Relaxed structures: Im-3m Nb(111) on P63/mmc BaAgSb(11-20)

4 cells of Nb(111) on 1 of BaAgSb(11-20), with [1-21] along [1-100]; the film is strained by +4.0% and −1.2% in the plane and −2.0% along its normal. The learned potential PET-MAD placed the film on the substrate, for up to three pairs of terminations. DFT then relaxed up to 6 Å on each side of the interface, with the rest of the substrate held and the rest of the film rigid, and the same atoms of each slab alone.

The interface (Ag20Ba20Nb52Sb20), relaxed in r2SCAN+rVV10:
112
Lattice="8.3902 0 0 0 9.2083 0 0 0 48" pbc="T T F"
Sb 6.798 2.305 6.727
Sb 1.597 6.904 6.725
Ba 4.194 4.605 6.905
Ba 4.199 9.206 6.9
Ag 1.056 2.3 7.164
Ag 7.335 6.891 7.16
Sb 2.853 2.299 9.243
Sb 5.541 6.906 9.243
Ag 5.689 2.302 9.255
Ba 0 4.602 9.266
Ag 2.705 6.908 9.258
Ba 8.387 9.206 9.258
Ba 4.195 0 11.69
Ag 1.398 2.302 11.69
Sb 6.992 2.302 11.69
Ba 4.195 4.604 11.69
Sb 1.398 6.906 11.69
Ag 6.992 6.906 11.69
Ba 0 0 14.112
Sb 2.797 2.302 14.112
Ag 5.593 2.302 14.112
Ba 0 4.604 14.112
Ag 2.797 6.906 14.112
Sb 5.593 6.906 14.112
Ba 4.195 0 16.534
Ag 1.398 2.302 16.534
Sb 6.992 2.302 16.534
Ba 4.195 4.604 16.534
Sb 1.398 6.906 16.534
Ag 6.992 6.906 16.534
Ba 0 0 18.956
Sb 2.797 2.302 18.956
Ag 5.593 2.302 18.956
Ba 0 4.604 18.956
Ag 2.797 6.906 18.956
Sb 5.593 6.906 18.956
Ba 4.195 0 21.378
Ag 1.398 2.302 21.378
Sb 6.992 2.302 21.378
Ba 4.195 4.604 21.378
Sb 1.398 6.906 21.378
Ag 6.992 6.906 21.378
Ba 0 0 23.8
Sb 2.797 2.302 23.8
Ag 5.593 2.302 23.8
Ba 0 4.604 23.8
Ag 2.797 6.906 23.8
Sb 5.593 6.906 23.8
Ag 1.356 2.303 26.137
Sb 1.407 6.908 26.14
Ag 6.966 6.908 26.227
Sb 6.91 2.303 26.251
Ba 4.234 4.616 26.329
Ba 4.234 9.199 26.329
Ba 0.088 0.028 28.373
Ba 0.088 4.581 28.373
Sb 2.802 2.304 28.581
Ag 2.611 6.909 28.63
Ag 5.566 2.305 29.139
Sb 5.447 6.908 29.219
Nb 3.613 0.063 30.503
Nb 3.615 4.547 30.5
Nb 7.805 2.307 30.808
Nb 7.958 6.912 30.773
Nb 2.183 2.307 31.344
Nb 6.375 4.637 31.303
Nb 6.375 9.185 31.303
Nb 2.321 6.911 31.387
Nb 5.033 2.306 32.138
Nb 0.869 0.014 32.179
Nb 0.869 4.601 32.178
Nb 5.034 6.911 32.23
Nb 3.646 0.023 33.182
Nb 3.646 4.589 33.181
Nb 7.823 2.308 33.298
Nb 7.845 6.911 33.274
Nb 6.406 0.012 34.129
Nb 6.407 4.603 34.129
Nb 2.266 6.911 34.13
Nb 2.247 2.307 34.162
Nb 5.013 2.307 35.076
Nb 0.838 4.62 35.087
Nb 5.021 6.911 35.092
Nb 0.838 9.203 35.087
Nb 3.624 0.005 36.01
Nb 7.819 2.307 36.01
Nb 3.624 4.609 36.01
Nb 7.819 6.911 36.01
Nb 6.438 0.006 36.942
Nb 2.243 2.308 36.942
Nb 6.438 4.61 36.942
Nb 2.243 6.912 36.942
Nb 0.861 0.006 37.879
Nb 5.056 2.308 37.879
Nb 0.861 4.61 37.879
Nb 5.056 6.912 37.879
Nb 3.666 0.008 38.777
Nb 7.861 2.31 38.777
Nb 3.666 4.612 38.777
Nb 7.861 6.914 38.777
Nb 6.471 0.009 39.826
Nb 2.276 2.311 39.826
Nb 6.471 4.613 39.826
Nb 2.276 6.915 39.826
Nb 0.892 0.008 40.611
Nb 5.087 2.31 40.611
Nb 0.892 4.612 40.611
Nb 5.087 6.914 40.611
Nb 3.692 0.012 41.294
Nb 7.887 2.314 41.294
Nb 3.692 4.616 41.294
Nb 7.887 6.918 41.294

The strained slab of Im-3m Nb(111) alone (Nb52), relaxed in r2SCAN+rVV10:
52
Lattice="8.3902 0 0 0 9.2083 0 0 0 24" pbc="T T F"
Nb 3.638 0.006 6.712
Nb 7.831 2.309 6.712
Nb 3.635 4.609 6.712
Nb 7.834 6.911 6.712
Nb 6.452 0.004 7.42
Nb 2.257 2.306 7.42
Nb 6.453 4.609 7.42
Nb 2.258 6.911 7.42
Nb 0.888 0.004 8.185
Nb 5.083 2.306 8.184
Nb 0.888 4.608 8.185
Nb 5.083 6.91 8.185
Nb 3.672 0.003 9.239
Nb 7.866 2.305 9.239
Nb 3.672 4.608 9.239
Nb 7.867 6.91 9.239
Nb 6.467 0.002 10.137
Nb 2.272 2.304 10.137
Nb 6.467 4.606 10.137
Nb 2.272 6.908 10.138
Nb 0.878 0.002 11.074
Nb 5.073 2.304 11.074
Nb 0.878 4.606 11.074
Nb 5.073 6.908 11.074
Nb 3.674 0.001 11.999
Nb 7.869 2.303 11.999
Nb 3.674 4.605 11.999
Nb 7.869 6.907 11.999
Nb 6.487 0.002 12.932
Nb 2.292 2.304 12.932
Nb 6.487 4.606 12.932
Nb 2.292 6.908 12.932
Nb 0.91 0.002 13.868
Nb 5.106 2.304 13.868
Nb 0.91 4.606 13.868
Nb 5.106 6.908 13.868
Nb 3.716 0.004 14.767
Nb 7.911 2.306 14.767
Nb 3.716 4.608 14.767
Nb 7.911 6.91 14.767
Nb 6.52 0.005 15.815
Nb 2.325 2.307 15.815
Nb 6.52 4.609 15.815
Nb 2.325 6.911 15.815
Nb 0.941 0.004 16.6
Nb 5.136 2.306 16.6
Nb 0.941 4.608 16.6
Nb 5.136 6.91 16.6
Nb 3.742 0.008 17.283
Nb 7.937 2.31 17.283
Nb 3.742 4.612 17.283
Nb 7.937 6.914 17.283
